Relaxed structures from a DFT study of these cases:
- MoO2Cl2 adsorbed on a full inhibitor layer of hexafluoroacetylacetone (enol) (bound by Hhfac + OH* → C5HO2F6* + H2O; 2.7 per nm²) on amorphous Al2O3 with 7.2 OH per nm²
- the reaction O-H* + MoO2Cl2 → O-MoO2Cl* + HCl at a full inhibitor layer of hexafluoroacetylacetone (enol) (bound by Hhfac + OH* → C5HO2F6* + H2O; 2.7 per nm²) on amorphous Al2O3 with 7.2 OH per nm²
- MoO2Cl2 adsorbed on a full inhibitor layer of hexafluoroacetylacetone (enol) (bound by Hhfac + OH* → C5HO2F6* + H2O; 2.7 per nm²), less one molecule per cell, on amorphous Al2O3 with 7.2 OH per nm²
- the reaction O-H* + MoO2Cl2 → O-MoO2Cl* + HCl at a full inhibitor layer of hexafluoroacetylacetone (enol) (bound by Hhfac + OH* → C5HO2F6* + H2O; 2.7 per nm²), less one molecule per cell, on amorphous Al2O3 with 7.2 OH per nm²
- the reaction [C5HF6O2]* + MoO2Cl2 → Cl* + [C5HF6O2]MoO2Cl at a full inhibitor layer of hexafluoroacetylacetone (enol) (bound by Hhfac + OH* → C5HO2F6* + H2O; 2.7 per nm²), less one molecule per cell, on amorphous Al2O3 with 7.2 OH per nm²

They can include metastable forms and reference structures, such as a clean host or a free molecule. Learned potentials proposed many of the starting structures, and made any amorphous part.

A slab (Al36C10F12H14O63), relaxed in r2SCAN+rVV10 with the first 52 atoms held:
135
Lattice="10.3634 0 0 -0.0736 10.699 0 0 0 30" pbc="T T F"
H 0.559 4.656 6
H 9.607 0.713 6.199
H 5.632 10.403 6.731
O 0.467 5.129 6.829
O 9.748 10.666 6.761
H 9.216 6.821 7.071
O 5.081 10.394 7.52
H 5.85 3.325 7.611
H 1.074 0.032 7.696
O 8.667 6.339 7.703
O 9.895 2.857 7.856
O 7.309 9.059 7.923
O 7.394 1.112 8.008
O 5.21 2.731 8.013
O 2.407 3.369 8.13
Al 9.449 4.684 8.081
Al 1.776 5.05 8.104
O 2.843 6.349 8.106
Al 8.641 10.293 8.097
O 1.708 0.529 8.281
Al 1.059 2.227 8.485
Al 5.694 1.061 8.626
O 7.882 4.029 8.639
O 9.609 8.793 8.656
Al 8.473 2.212 8.85
Al 5.698 9.097 8.78
Al 8.071 7.672 8.858
O 3.776 9.044 9.201
Al 3.864 3.176 9.336
O 0.419 4.942 9.326
O 9.387 0.712 9.424
Al 3.141 7.388 9.432
O 4.031 1.361 9.509
O 6.329 7.542 9.528
Al 2.936 10.63 9.5
O 5.972 10.427 9.972
Al 6.879 4.149 10.114
O 0.801 2.328 10.245
O 5.134 4.168 10.174
Al 10.305 8.272 10.16
O 1.593 7.613 10.329
O 9.011 7.104 10.36
O 7.605 2.534 10.503
O 2.728 4.054 10.619
Al 0.226 0.58 10.739
O 4.096 6.629 10.674
Al 0.954 4.024 10.781
O 1.936 10.629 10.955
O 7.274 5.504 11.122
Al 5.875 6.843 11.183
O 9.971 9.604 11.252
Al 4.009 4.947 11.604
Al 5.899 10.119 11.639
Al 8.889 5.938 11.712
O 10.074 4.57 11.963
Al 8.009 1.81 12.094
Al 1.981 7.266 12.067
O 9.732 1.316 12.195
O 6.366 8.445 12.193
O 4.392 10.546 12.473
O 6.901 0.532 12.582
O 2.466 5.644 12.565
O 5.235 5.967 12.618
O 0.285 7.446 12.692
Al 2.558 10.404 12.706
O 4.478 3.605 12.819
Al 10.093 9.151 12.901
O 2.758 8.516 13.025
O 7.593 3.088 13.21
O 2.272 1.474 13.254
O 8.628 5.937 13.522
O 0.893 10.24 13.535
Al 0.375 1.226 13.708
Al 3.476 2.557 13.798
Al 5.994 3.342 13.813
Al 9.718 4.392 13.835
Al 7.062 8.525 13.873
Al 5.287 0.225 14.042
O 8.811 8.633 13.951
Al 2.257 5.418 14.3
Al 5.144 6.154 14.321
O 0.178 2.894 14.351
O 5.026 1.907 14.501
Al 9.969 7.09 14.497
O 0.564 5.551 14.579
O 2.572 3.735 14.811
O 6.49 7.158 14.798
O 6.528 9.982 14.799
O 3.637 10.091 14.808
O 9.35 0.834 14.886
H 1.63 3.355 14.87
O 6.038 4.728 14.934
O 3.496 6.586 14.853
Al 2.827 8.361 14.868
Al 7.651 5.658 15.115
O 1.032 8.08 15.224
O 8.655 4.182 15.373
Al 9.16 2.5 15.644
H 3.288 10.637 15.558
Al 7.967 10.658 15.678
O 8.844 6.796 15.946
H 0.86 8.49 16.105
O 7.632 1.632 16.319
H 8.535 7.644 16.346
O 2.452 1.14 16.391
O 3.181 8.445 16.666
O 8.359 9.411 16.796
H 6.945 1.954 16.906
O 10.307 2.401 17.034
H 9.195 9.526 17.272
F 4.8 0.5 17.37
C 2.771 1.768 17.408
O 0.657 9.39 17.551
F 4.988 2.639 17.652
F 5.756 8.507 17.696
C 0.692 3.017 17.844
C 4.214 1.563 17.941
F 0.444 5.363 17.899
F 4.811 6.566 17.855
C 3.402 8.455 17.907
C 2.006 2.709 18.134
C 4.758 7.845 18.288
C 0.076 4.243 18.543
F 9.106 4.178 18.536
C 1.289 9.467 18.61
H 2.486 3.246 18.94
C 2.584 8.971 18.89
F 10.076 0.316 19.34
F 4.248 1.391 19.265
F 4.98 7.84 19.606
F 0.485 4.353 19.814
C 0.549 10.146 19.787
H 2.952 9.013 19.903
F 10.275 9.217 20.519
F 1.461 0.105 20.603

A slab (Al36C5ClF6H13O61), relaxed in r2SCAN+rVV10 with the first 52 atoms held:
122
Lattice="10.3634 0 0 -0.0736 10.699 0 0 0 27.5" pbc="T T F"
H 0.559 4.656 6
H 9.607 0.713 6.199
H 5.632 10.403 6.731
O 0.467 5.129 6.829
O 9.748 10.666 6.761
H 9.216 6.821 7.071
O 5.081 10.394 7.52
H 5.85 3.325 7.611
H 1.074 0.032 7.696
O 8.667 6.339 7.703
O 9.895 2.857 7.856
O 7.309 9.059 7.923
O 7.394 1.112 8.008
O 5.21 2.731 8.013
O 2.407 3.369 8.13
Al 9.449 4.684 8.081
Al 1.776 5.05 8.104
O 2.843 6.349 8.106
Al 8.641 10.293 8.097
O 1.708 0.529 8.281
Al 1.059 2.227 8.485
Al 5.694 1.061 8.626
O 7.882 4.029 8.639
O 9.609 8.793 8.656
Al 8.473 2.212 8.85
Al 5.698 9.097 8.78
Al 8.071 7.672 8.858
O 3.776 9.044 9.201
Al 3.864 3.176 9.336
O 0.419 4.942 9.326
O 9.387 0.712 9.424
Al 3.141 7.388 9.432
O 4.031 1.361 9.509
O 6.329 7.542 9.528
Al 2.936 10.63 9.5
O 5.972 10.427 9.972
Al 6.879 4.149 10.114
O 0.801 2.328 10.245
O 5.134 4.168 10.174
Al 10.305 8.272 10.16
O 1.593 7.613 10.329
O 9.011 7.104 10.36
O 7.605 2.534 10.503
O 2.728 4.054 10.619
Al 0.226 0.58 10.739
O 4.096 6.629 10.674
Al 0.954 4.024 10.781
O 1.936 10.629 10.955
O 7.274 5.504 11.122
Al 5.875 6.843 11.183
O 9.971 9.604 11.252
Al 4.009 4.947 11.604
Al 5.903 10.104 11.65
Al 8.892 5.953 11.7
Al 8.074 1.695 12.04
O 10.108 4.635 11.964
Al 1.987 7.296 12.09
O 9.799 1.315 12.185
O 6.312 8.402 12.171
O 7.17 0.302 12.444
O 2.478 5.659 12.595
O 5.232 5.937 12.607
O 4.427 10.572 12.555
O 0.309 7.512 12.736
Al 2.543 10.421 12.687
O 4.471 3.566 12.8
Al 10.068 9.22 12.912
O 2.782 8.541 13.057
O 2.263 1.513 13.165
O 7.54 2.778 13.406
O 8.665 5.996 13.499
O 0.913 10.256 13.544
Al 0.431 1.25 13.779
Al 3.432 2.563 13.801
Al 7.045 8.57 13.814
Al 5.916 3.303 13.851
Al 9.843 4.532 13.865
O 8.791 8.672 13.959
Al 5.101 0.168 14.22
O 10.333 2.911 14.198
Al 2.293 5.461 14.335
Al 5.137 6.183 14.3
O 4.956 1.891 14.544
Al 9.974 7.178 14.518
O 0.616 5.642 14.646
O 6.495 7.182 14.743
O 9.228 0.8 14.753
O 6.449 9.982 14.773
Al 8.656 2.518 14.935
O 2.749 3.831 14.883
O 6.031 4.74 14.894
O 3.513 6.645 14.875
Al 2.782 8.387 14.926
O 3.502 10.139 14.915
Al 7.645 5.722 15.064
O 8.615 4.253 15.295
O 1.004 8.146 15.28
H 3.047 0.048 15.524
H 2.196 3.353 15.551
Al 7.915 10.648 15.648
O 8.83 6.838 15.937
O 7.493 1.666 16.131
Cl 1.764 1.358 16.224
H 0.849 8.433 16.218
H 8.504 7.678 16.338
H 6.829 1.997 16.738
O 3.134 8.41 16.749
O 8.282 9.438 16.801
H 9.108 9.494 17.306
F 5.65 8.245 17.433
F 5.35 10.402 17.434
O 0.514 9.109 17.707
C 3.454 9.046 17.8
C 4.964 9.225 18.012
C 1.208 9.668 18.565
C 2.614 9.628 18.718
F 9.793 0.365 19.07
F 5.313 9.292 19.297
H 3.052 10.143 19.558
C 0.421 10.474 19.624
F 1.233 0.722 20.215
F -0.022 9.64 20.582
